Relaxed structures: amorphous SiO2/HfO2 with an oxide layer of 75% Ge and 25% Sn

Each slab has the added oxide between SiO2 below and HfO2 above. Learned potentials melted, quenched and relaxed it. DFT then relaxed only its middle, for up to 12 steps.

A slab (Ge6Hf24O112Si24Sn2), relaxed in r2SCAN:
168
Lattice="10.5 0 0 0 10.5 0 0 0 29" pbc="T T F"
O 4.976 3.59 5.197
O 7.311 4.863 5.249
O 5.118 6.359 5.258
O 6.064 8.851 5.309
O 5.819 0.955 5.399
O 8.28 0.032 5.53
O 8.697 2.614 5.503
O 0.345 1.408 5.576
O 3.318 1.573 5.676
Si 5.746 4.946 5.714
Si 4.845 2.131 5.949
O 3.46 8.271 5.912
Si 6.719 10.214 5.934
O 9.864 5.05 6.007
Si 5.002 7.804 5.987
Si 9.296 1.217 6.079
Si 8.514 4.124 6.061
Si 1.825 1.175 6.253
O 1.703 10.051 6.259
O 1.164 7.209 6.464
Si 2.095 8.552 6.739
Si 0.31 5.913 7.038
O 5.679 4.941 7.346
O 1.847 2.175 7.542
O 5.481 2.404 7.459
O 7.958 3.794 7.558
O 5.318 7.782 7.587
O 6.62 9.999 7.571
O 9.252 0.925 7.709
O 1.253 4.799 7.771
Si 6.4 3.652 8.03
O 9.771 6.56 8.064
O 2.117 8.838 8.338
Si 1.799 3.466 8.52
Si 5.643 9.071 8.521
O 8.858 8.914 8.738
O 4.357 10.012 8.838
Si 8.92 0.026 9
O 3.236 3.795 9.205
Si 9.403 7.454 9.357
O 0.593 3.041 9.49
Si 2.924 9.673 9.506
O 5.978 3.55 9.591
O 7.713 0.849 9.805
O 5.974 8.493 9.998
O 2.289 0.487 10.219
O 8.234 6.735 10.246
O 9.929 0.239 10.306
Si 4.473 3.552 10.257
O 0.205 7.388 10.375
O 3.402 8.8 10.784
Si 0.288 3.242 11.046
Si 8.752 1.119 11.075
O 4.061 2.206 11.073
O 0.343 4.816 11.306
O 4.607 4.789 11.293
Si 4.952 8.692 11.274
O 9.332 2.595 11.403
Si 2.685 1.438 11.511
Si 0.4 6.382 11.677
O 1.479 2.479 11.826
Si 8.049 6.796 11.876
O 5.63 9.894 12.148
O 4.775 7.416 12.232
O 7.697 8.325 12.242
O 8.086 0.479 12.386
O 6.907 5.771 12.388
O 1.843 6.629 12.361
Si 5.506 4.952 12.647
O 9.526 6.569 12.564
Si 7.131 9.726 12.775
O 2.889 0.661 12.925
O 5.95 3.482 13.157
Ge 3.379 6.876 13.157
O 4.378 5.51 13.744
O 2.991 8.085 14.368
O 7.106 9.722 14.369
Ge 3.106 1.217 14.587
O 3.162 2.984 14.633
Sn 5.967 2.438 14.779
O 4.812 0.877 14.988
O 7.908 2.264 15.02
O 8.115 5.03 15.503
O 1.993 0.505 15.716
O 2.431 5.769 15.738
Ge 8.062 9.512 15.798
O 9.698 10.086 15.836
Ge 3.014 7.426 15.988
Ge 8.64 3.421 16.098
O 0.018 7.055 16.096
Sn 3.48 4.191 16.187
Ge 8.927 6.416 16.176
O 7.799 7.774 16.196
O 10.343 3.595 16.321
O 5.45 3.68 16.29
O 4.696 7.204 16.391
O 7.092 10.448 16.892
Hf 0.696 10.431 17.106
O 2.015 8.338 17.182
O 2.599 2.837 17.496
O 7.903 3.044 17.699
O 9.281 5.817 17.881
O 4.227 5.142 18.023
O 10.309 1.547 18.07
Hf 0.756 3.41 18.114
Hf 0.468 7.114 18.139
Hf 5.495 7.143 18.189
O 4.469 9.007 18.153
O 10.124 8.994 18.241
O 5.061 1.804 18.283
O 1.434 5.313 18.267
Hf 5.906 3.706 18.445
Hf 5.878 10.428 18.406
O 6.761 5.612 18.6
O 2.15 0.199 18.886
O 6.92 8.458 18.866
Hf 3.335 1.898 19.476
Hf 8.711 1.9 19.51
Hf 3.071 9.004 19.55
O 7.392 0.382 19.613
Hf 8.442 5.209 19.624
Hf 2.965 5.327 19.642
Hf 8.679 9.085 19.638
O 1.941 7.306 19.67
O 9.87 3.699 19.831
O 2.026 3.428 19.878
O 7.292 3.485 19.973
O 4.548 3.674 20.045
O 4.48 7.047 19.962
O 9.543 7.121 20.017
O 4.449 0.128 20.122
O 9.791 0.219 20.178
O 3.369 1.905 21.707
O 8.62 1.9 21.706
O 3.371 5.397 21.701
O 8.618 5.402 21.701
O 3.369 8.914 21.699
O 8.617 8.913 21.698
O 0.644 1.903 21.905
O 5.894 1.899 21.895
O 0.641 5.4 21.899
O 5.893 5.396 21.902
O 0.642 8.904 21.895
O 5.891 8.899 21.899
Hf 4.775 0.15 22.187
Hf 10.026 0.153 22.19
Hf 4.776 3.646 22.192
Hf 10.028 3.649 22.193
Hf 4.782 7.148 22.189
Hf 10.029 7.152 22.186
Hf 2.112 1.901 23.293
Hf 7.359 1.897 23.288
Hf 2.114 5.4 23.284
Hf 7.364 5.396 23.287
Hf 2.113 8.904 23.283
Hf 7.364 8.901 23.284
O 0.96 0.15 23.716
O 6.208 0.15 23.713
O 8.651 0.149 23.663
O 3.402 0.153 23.661
O 6.212 3.645 23.717
O 0.963 3.654 23.719
O 3.404 3.651 23.665
O 8.651 3.651 23.661
O 6.217 7.147 23.713
O 0.967 7.152 23.707
O 3.405 7.153 23.654
O 8.656 7.154 23.655

A slab (Ge6Hf24O112Si24Sn2), relaxed in r2SCAN:
168
Lattice="10.5 0 0 0 10.5 0 0 0 30" pbc="T T F"
O 4.485 0.013 5.138
O 4.401 7.62 5.2
O 4.502 2.638 5.684
Si 3.951 9.093 5.736
O 2.312 8.982 5.778
O 3.802 5.15 5.88
Si 5.057 1.201 6.135
O 6.688 1.162 6.299
O 2.048 3.235 6.512
Si 3.596 3.694 6.528
Si 4.222 6.594 6.481
O 0.42 6.954 6.914
Si 1.615 8.083 6.987
O 10.227 4.294 7.137
O 8.996 0.065 7.186
O 5.656 6.439 7.223
O 4.698 9.013 7.2
O 8.428 6.353 7.413
O 2.917 7.122 7.396
Si 7.608 0.792 7.616
Si 0.862 3.185 7.612
O 4.47 0.941 7.652
Si 9.959 5.845 7.653
O 0.477 1.61 7.795
O 0.916 9.347 7.788
Si 10.395 0.1 8.049
O 4.059 3.789 8.075
Si 6.963 6.134 8.115
Si 5.059 10.08 8.348
O 6.933 4.547 8.406
O 8.03 2.126 8.487
O 6.671 10.283 8.514
O 1.39 3.783 9.039
Si 7.278 3.292 9.31
O 10.063 5.697 9.251
O 6.723 6.897 9.469
O 10.084 10.387 9.644
Si 4.278 3.333 9.659
O 5.832 2.866 9.822
O 4.481 9.958 9.834
Si 0.882 5.071 9.949
O 1.801 6.432 9.995
O 3.723 1.891 10.216
O 8.18 3.633 10.602
O 3.881 4.448 10.773
Si 4.633 0.706 10.895
Si 6.692 7.133 11.044
O 7.033 8.687 11.033
Si 10.252 9.845 11.161
Si 1.679 7.425 11.289
O 0.22 8.248 11.274
O 6.227 0.684 11.372
O 0.475 4.655 11.449
O 2.739 8.65 11.357
O 5.281 6.805 11.726
O 7.825 6.212 11.78
Si 7.215 9.996 11.91
O 8.844 10.256 11.904
O 0.912 0.18 11.968
Ge 7.761 4.481 12.06
O 3.852 0.456 12.296
Ge 2.444 9.986 12.427
Hf 4.016 5.542 12.483
O 2.235 6.424 12.457
O 6.198 4.11 12.77
Si 0.01 4.742 12.992
O 9.06 4.02 13.108
O 6.856 9.557 13.431
O 10.344 6.199 13.672
O 1.072 3.911 13.867
O 4.053 4.342 14.216
O 2.488 9.566 14.155
O 4.164 6.843 14.356
O 9.793 8.579 14.48
Sn 5.794 3.359 14.607
Sn 8.268 9.754 14.732
O 5.531 1.454 14.834
O 1.306 1.562 14.785
O 8.547 1.148 14.87
Si 10.018 7.056 14.996
Si 1.141 3.115 15.251
Ge 2.24 0.252 15.401
O 7.538 3.943 15.447
Ge 4.78 7.989 15.518
O 5.306 9.582 15.743
O 8.821 6.417 15.871
O 0.875 7.107 15.954
Hf 3.768 5.38 16.072
O 2.279 3.857 16.17
O 10.391 3.166 16.265
O 5.72 6.703 16.302
O 3.407 1.032 16.406
Hf 8.569 2.332 16.435
O 7.679 8.937 16.39
Ge 5.173 0.712 16.498
O 5.303 4.187 16.538
O 3.321 7.728 16.563
O 1.37 9.713 16.621
Hf 7.294 5.524 16.812
Si 1.759 8.1 16.861
O 6.437 1.787 17.293
O 9.241 0.956 17.688
O 8.182 3.806 17.928
Si 8.089 8.679 17.907
O 2.995 5.471 18.009
O 9.723 8.641 18.08
O 3.787 2.957 18.307
Hf 1.671 3.815 18.261
O 0.175 5.153 18.263
Hf 0.227 0.047 18.425
O 4.727 0.161 18.395
O 1.566 1.599 18.387
O 7.836 7.104 18.413
O 1.631 7.963 18.462
Hf 5.715 3.259 18.581
O 6.241 5.162 18.62
O 7.34 9.729 18.848
Hf 10.102 6.81 19.154
O 5.045 7.734 19.172
Hf 3.393 1.35 19.445
Ge 8.655 3.762 19.655
Hf 3.155 6.859 19.658
Hf 5.709 9.462 19.911
O 10.011 2.773 20.032
O 7.139 3.005 20.213
O 8.747 5.428 20.215
Hf 6.385 6.4 20.196
O 2.068 3.624 20.302
O 1.213 6.378 20.292
O 10.477 10.103 20.264
O 4.479 5.529 20.51
O 4.707 2.663 20.591
O 2.088 0.946 20.922
O 4.482 0.152 20.986
O 6.876 8.248 21.071
O 9.697 7.633 21.189
O 3.507 7.99 21.274
Hf 0.761 2.41 21.61
Hf 3.504 4.156 21.789
Hf 6.183 2.275 22.081
Hf 0.405 5.997 22.132
O 6.818 6.024 22.14
Hf 0.239 9.401 22.098
O 6.952 0.342 22.222
O 2.407 5.712 22.367
Hf 3.311 0.621 22.602
O 0.001 4.045 22.648
O 10.459 0.877 22.744
Hf 8.173 7.664 22.683
O 2.558 2.549 22.774
O 7.98 2.752 22.94
O 5.192 4.173 22.876
O 2.025 9.676 22.905
O 0.939 7.587 23.153
Hf 3.03 7.745 23.157
O 9.115 9.343 23.301
O 5.027 1.363 23.426
O 9.236 6.086 23.389
Hf 6.066 9.928 23.839
Hf 8.749 1.002 23.86
Hf 5.834 5.886 23.899
O 4.147 9.477 23.857
O 6.632 7.957 24.009
Hf 8.873 4.129 24.074
O 4.08 6.617 24.401
O 7.219 4.887 24.873
O 7.306 0.309 25.03
O 9.471 2.473 24.979

A slab (Ge6Hf24O112Si24Sn2), relaxed in r2SCAN:
168
Lattice="10.5 0 0 0 10.5 0 0 0 29" pbc="T T F"
O 0.985 2.749 5.124
O 1.237 5.369 5.251
O 4.037 5.784 5.322
O 2.121 0.061 5.498
O 10.129 0.573 5.499
O 2.299 7.861 5.476
O 9.185 4.072 5.707
Si 1.067 1.28 5.833
Si 0.334 4.105 5.821
O 6.572 4.59 5.81
Si 2.515 6.272 5.799
O 8.583 8.67 5.803
O 7.373 2.01 5.886
O 6.233 7.219 5.87
Si 5.492 5.781 6.136
Si 7.741 3.559 6.338
O 6.373 9.893 6.343
Si 1.964 9.177 6.373
Si 9.562 9.841 6.411
Si 7.108 8.425 6.502
Si 7.122 0.737 6.901
O 0.416 9.106 6.923
O 8.574 0.166 7.428
O 1.441 1.63 7.402
O 0.587 4.054 7.422
O 2.531 6.176 7.416
O 5.068 5.57 7.696
O 2.905 9.26 7.699
O 7.752 3.458 7.993
O 3.155 3.699 7.967
Si 1.657 3.068 8.138
O 7.347 8.009 8.062
O 6.284 1.317 8.158
Si 3.575 5.255 8.251
Si 7.136 2.402 9.056
Si 2.775 9.071 9.341
Si 7.947 8.214 9.541
O 8.385 1.641 9.693
O 1.244 2.949 9.68
O 8.912 9.48 9.73
O 3.683 5.492 9.812
O 1.938 7.734 9.837
O 8.693 6.817 9.868
O 4.266 8.937 9.982
O 6.199 3.157 10.143
O 2.035 10.293 10.163
O 9.878 4.625 10.59
O 6.744 8.421 10.573
Ge 8.944 0.4 10.805
Si 0.331 3.38 10.924
Si 9.336 6.059 11.122
Si 5.277 8.483 11.169
Si 3.99 5.702 11.37
Si 1.621 7.329 11.4
O 9.904 2.105 11.493
Si 5.755 3.152 11.704
O 0.103 6.9 11.669
O 4.933 6.983 11.684
Si 1.429 10.135 11.685
O 10.308 10.184 11.724
O 7.637 0.332 11.976
O 4.663 4.342 11.958
O 2.547 6.128 11.957
O 5.254 1.648 12.087
O 1.281 3.533 12.237
O 8.26 5.949 12.324
O 1.911 8.683 12.26
O 5.339 9.558 12.412
Si 6.186 0.428 12.641
O 7.007 3.336 12.713
O 1.9 0.756 12.764
Sn 0.451 1.992 13.222
O 9.719 3.754 13.806
Sn 7.917 4.686 13.758
O 6.547 0.758 14.251
O 9.256 1.137 14.297
O 2.032 4.959 14.406
Ge 0.377 4.523 14.88
O 6.58 5.654 14.873
O 9.63 5.888 14.931
Si 7.745 1.533 14.973
O 0.863 10.316 15.299
O 0.706 2.469 15.381
O 7.526 3.102 15.444
O 4.205 3.681 15.818
Ge 10.187 1.009 15.919
O 3.365 8.837 15.898
Ge 2.783 4.896 16.014
Ge 5.459 4.981 15.956
Ge 9.651 7.214 16.036
O 8.222 8.128 16.061
Si 1.829 9.266 16.062
O 4.098 6.159 16.22
O 0.801 7.916 16.176
O 8.313 1.04 16.485
O 0.958 4.761 16.573
O 6.063 4.307 17.52
Hf 4.333 8.126 17.592
O 6.036 9.405 17.623
O 1.852 9.72 17.639
O 10.47 1.227 17.657
Hf 7.694 2.894 17.816
O 2.826 4.337 17.813
O 9.662 6.658 17.784
O 6.048 6.91 17.767
O 5.949 1.711 17.865
O 2.656 1.819 17.874
O 9.51 3.753 17.856
Hf 0.956 3.068 18.013
O 9.542 9.24 18.047
O 2.527 7.165 18.11
Hf 7.67 8.284 18.056
Hf 4.335 2.908 18.188
Hf 0.714 8.17 18.463
O 4.095 9.617 19.108
Hf 5.915 0.199 19.235
Hf 2.445 0.36 19.33
Hf 9.568 0.287 19.366
O 7.688 4.35 19.413
Hf 9.51 5.322 19.36
Hf 6.069 5.63 19.362
Hf 2.664 5.653 19.427
O 8.026 1.722 19.509
O 0.885 4.412 19.502
O 4.441 4.345 19.622
O 7.672 9.712 19.568
O 7.846 6.906 19.734
O 4.286 1.6 19.825
O 0.813 1.748 19.823
O 4.382 6.901 19.802
O 0.741 6.808 19.91
O 0.822 9.629 19.864
O 2.562 0.51 21.47
O 6.071 0.513 21.467
O 9.572 0.513 21.463
O 2.56 5.762 21.471
O 6.069 5.767 21.467
O 9.567 5.766 21.474
O 2.565 3.034 21.669
O 6.067 3.038 21.66
O 9.566 3.04 21.661
O 2.575 8.287 21.666
O 6.074 8.29 21.658
O 9.577 8.288 21.666
Hf 7.819 1.922 21.948
Hf 0.814 1.92 21.952
Hf 4.317 1.922 21.955
Hf 0.824 7.17 21.96
Hf 4.324 7.173 21.953
Hf 7.823 7.173 21.954
Hf 6.069 4.507 23.049
Hf 6.077 9.755 23.05
Hf 2.566 4.505 23.055
Hf 9.566 4.506 23.054
Hf 2.575 9.755 23.055
Hf 9.577 9.758 23.05
O 0.818 0.544 23.424
O 4.32 0.546 23.423
O 7.828 0.546 23.418
O 0.818 5.795 23.431
O 4.316 5.797 23.421
O 7.815 5.798 23.427
O 0.812 3.353 23.481
O 4.32 3.357 23.48
O 7.815 3.356 23.477
O 0.828 8.603 23.487
O 4.33 8.605 23.481
O 7.823 8.606 23.479

A slab (Ge6Hf24O112Si24Sn2), relaxed in r2SCAN:
168
Lattice="10.5 0 0 0 10.5 0 0 0 29" pbc="T T F"
O 5.09 1.649 5.184
O 2.459 2.173 5.199
O 3.092 10.142 5.166
O 7.808 2.2 5.449
O 2.63 7.328 5.473
Si 3.602 1.123 5.669
O 6.095 4.151 5.71
O 10.441 2.784 5.764
O 9.418 0.23 5.927
Si 6.279 2.517 5.9
O 2.141 4.635 5.857
O 0.182 6.115 5.919
Si 3.26 8.761 6.016
Si 1.507 3.139 6.096
Si 9.194 1.832 6.225
Si 1.749 6.162 6.249
O 4.846 8.746 6.24
O 8.343 5.433 6.356
O 9.32 8.074 6.483
Si 6.777 5.261 6.701
O 6.265 6.781 6.656
O 7.219 9.412 6.779
Si 9.443 6.507 6.855
Si 8.832 9.543 6.88
Si 6.088 8.315 7.146
O 3.617 1.126 7.3
O 6.202 2.205 7.499
O 2.619 8.9 7.494
O 1.699 2.822 7.691
O 8.988 1.961 7.85
O 1.749 6.509 7.857
O 6.53 4.688 8.2
Si 3.077 2.262 8.327
O 4.138 3.494 8.427
O 9.324 9.931 8.378
O 9.465 6.393 8.486
Si 5.746 3.326 8.577
Si 2.61 7.685 8.569
O 5.972 8.357 8.779
O 3.969 6.852 8.882
Si 9.339 0.893 9.067
O 0.311 1.171 9.694
O 1.609 8.264 9.658
O 3.044 1.836 9.897
Si 4.937 7.778 9.862
Si 9.347 5.975 10.012
O 6.038 2.901 10.131
O 8.315 0.813 10.326
O 2.306 4.4 10.417
O 9.901 4.484 10.387
O 7.801 6.018 10.39
O 4.076 8.98 10.57
Si 2.715 2.936 11.034
O 10.245 6.92 10.971
Si 0.762 8.16 11.013
O 5.53 6.962 11.096
O 10.413 9.478 11.247
Ge 0.618 0.636 11.357
Ge 0.81 4.391 11.379
Si 6.773 6.09 11.614
O 1.204 2.627 11.677
Si 6.454 3.087 11.7
O 2.291 0.203 11.777
Si 3.1 9.268 11.845
Si 8.422 1.091 11.944
O 7.968 2.656 12.001
O 6.249 4.646 12.074
O 1.998 8.088 12.086
O 3.553 3.179 12.36
O 9.928 1.115 12.533
O 1.211 5.426 12.695
O 5.689 2.164 12.812
O 7.499 6.816 12.847
O 7.607 0.035 12.851
O 3.958 9.44 13.211
Si 4.384 2.647 13.643
O 9.46 5.452 14.216
Ge 0.695 5.721 14.34
Si 8.177 6.435 14.278
Ge 3.059 10.322 14.435
O 3.641 1.452 14.467
Hf 7.719 9.559 14.578
O 4.683 3.811 14.713
O 1.342 10.105 14.657
O 8.675 7.863 14.828
O 1.214 7.177 15.104
O 1.391 4.386 15.208
O 7.054 5.754 15.193
O 6.013 9.045 15.374
O 3.362 9.338 15.919
O 8.72 10.384 15.951
Hf 5.75 4.645 16.136
Sn 1.206 8.834 16.23
O 9.752 2.573 16.414
Ge 4.817 8.463 16.449
O 4.535 6.697 16.536
O 6.776 3.061 16.608
Hf 0.919 3.439 16.809
O 10.139 8.141 17.549
O 0.707 10.462 17.532
O 2.305 2.162 17.638
Hf 8.418 3.165 17.698
O 9.81 4.889 17.764
O 2.175 7.932 17.829
Sn 9.073 10.014 17.841
O 4.442 4.365 17.918
O 7.181 5.213 17.873
O 1.879 4.919 18.003
O 7.702 8.387 18.097
O 4.944 8.839 18.139
Hf 3.342 6.312 18.24
O 8.024 1.206 18.289
Hf 8.743 6.608 18.251
O 4.744 1.296 18.372
Ge 3.749 2.737 18.684
O 10.47 2.895 19.073
Hf 1.103 1.127 19.268
Hf 6.366 1.427 19.498
O 4.911 6.508 19.524
Hf 6.238 8.25 19.496
Hf 0.945 8.404 19.452
Hf 0.651 4.842 19.551
Hf 6.052 4.81 19.555
O 10.143 6.629 19.689
O 10.044 10.016 19.658
O 7.537 3.223 19.803
O 2.405 2.91 19.954
O 5.024 3.12 19.987
O 2.182 6.536 19.978
O 7.485 6.552 19.965
O 2.184 10.018 19.957
O 6.953 10.057 20.031
O 1.062 1.311 21.606
O 6.311 1.306 21.618
O 1.057 4.807 21.607
O 6.307 4.801 21.62
O 1.059 8.308 21.608
O 6.308 8.297 21.619
O 3.591 1.306 21.802
O 8.839 1.304 21.812
O 3.587 4.81 21.804
O 8.834 4.801 21.82
O 3.588 8.308 21.804
O 8.837 8.303 21.815
Hf 2.473 3.057 22.085
Hf 7.722 3.051 22.107
Hf 2.472 6.558 22.088
Hf 7.722 6.552 22.106
Hf 2.474 10.058 22.088
Hf 7.726 10.053 22.102
Hf 5.057 1.304 23.199
Hf 10.315 1.305 23.197
Hf 5.056 4.805 23.2
Hf 10.314 4.802 23.198
Hf 5.056 8.304 23.2
Hf 10.312 8.304 23.198
O 1.11 3.057 23.564
O 3.91 3.057 23.615
O 6.352 3.051 23.579
O 9.167 3.051 23.632
O 6.353 6.55 23.579
O 1.108 6.555 23.565
O 3.91 6.558 23.619
O 9.168 6.555 23.628
O 1.108 10.06 23.563
O 3.909 10.056 23.622
O 6.352 10.054 23.569
O 9.166 10.056 23.628

A slab (Ge6Hf24O112Si24Sn2), relaxed in r2SCAN:
168
Lattice="10.5 0 0 0 10.5 0 0 0 29" pbc="T T F"
O 4.387 8.602 5.108
O 2.157 7.042 5.248
O 7.006 9.18 5.273
O 1.742 9.541 5.326
O 4.971 0.527 5.519
O 9.665 8.575 5.536
Si 2.89 8.423 5.684
Si 5.517 9.542 5.825
O 10.315 5.756 5.928
O 5.868 2.868 5.963
O 2.182 4.626 5.988
O 7.888 6.806 6.032
O 10.125 0.453 6.056
O 8.047 4.34 6.133
Si 8.16 8.385 6.107
Si 0.329 9.527 6.146
Si 1.388 6 6.226
O 3.144 2.26 6.271
Si 4.702 1.822 6.43
O 0.4 2.81 6.447
Si 8.85 5.644 6.597
Si 1.938 3.24 6.751
Si 7.188 3.207 6.854
Si 9.874 1.693 7.028
O 8.286 2.009 7.01
O 3.113 8.473 7.301
O 5.635 9.435 7.438
O 8.072 8.752 7.701
O 0.643 9.047 7.684
O 1.496 6.551 7.757
O 4.987 1.571 8.022
O 8.966 5.626 8.22
Si 1.843 8.073 8.225
O 1.97 3.516 8.336
O 6.578 3.609 8.324
O 10.328 1.296 8.512
Si 6.776 9.222 8.565
Si 5.518 2.668 9.11
O 5.892 8.229 9.527
O 4.3 3.606 9.568
Si 2.817 4.103 9.584
O 2.78 5.737 9.651
O 7.629 10.025 9.725
Si 9.091 6.049 9.753
O 1.93 8.27 9.79
Si 0.177 0.788 10.017
O 8.763 7.596 9.987
O 10.228 9.747 10.105
O 0.111 5.71 10.182
O 1.714 0.992 10.466
O 6.05 2.004 10.461
Si 8.806 9.134 10.481
O 8.158 5.122 10.701
Si 1.577 5.695 10.767
O 2.02 4.095 11.12
Si 5.502 8.113 11.088
O 9.739 1.487 11.191
O 3.927 8.13 11.352
Si 2.352 8.238 11.351
O 4.084 0.663 11.548
O 6.141 6.739 11.629
Si 5.248 1.758 11.867
O 1.744 6.806 11.922
O 6.055 9.351 12.012
O 8.733 9.102 12.104
Ge 2.404 0.623 12.164
O 1.788 9.447 12.23
Si 8.445 4.924 12.278
O 4.371 3.008 12.37
O 9.493 3.694 12.415
Si 10.147 2.226 12.553
O 6.499 1.54 12.91
O 1.231 1.971 12.897
O 9.351 6.167 12.859
Ge 7.331 8.948 13.136
O 7.086 4.784 13.169
O 4.182 5.729 13.152
Ge 5.929 6.143 13.312
Hf 3.145 4.131 13.391
O 3.116 0.492 13.898
O 9.367 1.829 14.068
O 1.097 4.504 14.06
O 6.758 7.58 14.067
Ge 7.567 1.263 14.238
Ge 10.335 5.787 14.248
O 7.705 10.058 14.446
O 0.252 7.336 14.914
O 3.935 3.584 15.046
Ge 3.076 9.964 15.25
O 9.348 4.817 15.344
O 5.562 5.903 15.318
O 2.786 8.109 15.324
Sn 10.346 3.183 15.626
O 7.024 1.95 15.723
O 4.747 9.693 15.873
Si 1.421 7.392 16.049
Sn 4.807 7.52 16.236
O 1.932 5.895 16.25
Hf 5.186 4.242 16.436
O 1.891 10.409 16.401
O 1.286 3.159 16.973
O 9.401 2.335 17.147
O 6.408 8.165 17.282
O 6.907 3.89 17.512
O 4.304 5.884 17.503
O 0.864 7.985 17.487
Hf 7.496 1.777 17.645
O 3.834 3.474 17.719
Hf 2.306 4.824 17.868
O 3.796 8.397 17.867
O 5.516 1.54 18.039
Hf 5.284 10.005 17.977
O 7.364 10.339 18.177
Hf 1.737 9.97 18.356
O 0.35 5.044 18.52
O 3.471 0.418 18.747
O 0.548 0.91 18.836
Hf 0.192 2.833 18.849
O 8.598 6.332 18.872
Hf 7.462 8.062 19.045
Hf 4.052 2.322 19.298
Hf 7.318 4.813 19.277
Hf 0.299 6.95 19.345
O 2.357 6.179 19.37
Hf 4.107 7.149 19.421
O 6.04 6.427 19.455
O 2.16 3.241 19.619
O 8.867 3.377 19.631
O 9.349 8.511 19.707
O 5.568 8.882 19.725
O 5.649 3.519 19.82
O 1.983 8.564 19.798
O 0.396 5.012 21.385
O 3.897 5.013 21.387
O 7.398 5.009 21.386
O 0.404 10.263 21.381
O 3.903 10.258 21.382
O 7.398 10.261 21.384
O 0.397 2.487 21.579
O 3.9 2.485 21.572
O 7.395 2.484 21.577
O 0.394 7.735 21.58
O 3.897 7.733 21.583
O 7.402 7.731 21.574
Hf 2.148 3.602 21.865
Hf 5.646 3.604 21.867
Hf 9.146 3.602 21.867
Hf 2.147 8.849 21.865
Hf 5.65 8.85 21.866
Hf 9.147 8.852 21.865
Hf 0.399 1.014 22.965
Hf 3.9 1.014 22.964
Hf 7.396 1.016 22.968
Hf 0.393 6.264 22.971
Hf 3.894 6.263 22.972
Hf 7.398 6.266 22.969
O 2.145 4.968 23.341
O 5.644 4.972 23.342
O 9.145 4.972 23.341
O 2.152 10.218 23.336
O 5.651 10.221 23.338
O 9.151 10.225 23.333
O 2.151 2.16 23.389
O 5.645 2.165 23.395
O 9.145 2.164 23.394
O 2.141 7.41 23.395
O 5.65 7.413 23.393
O 9.143 7.416 23.4
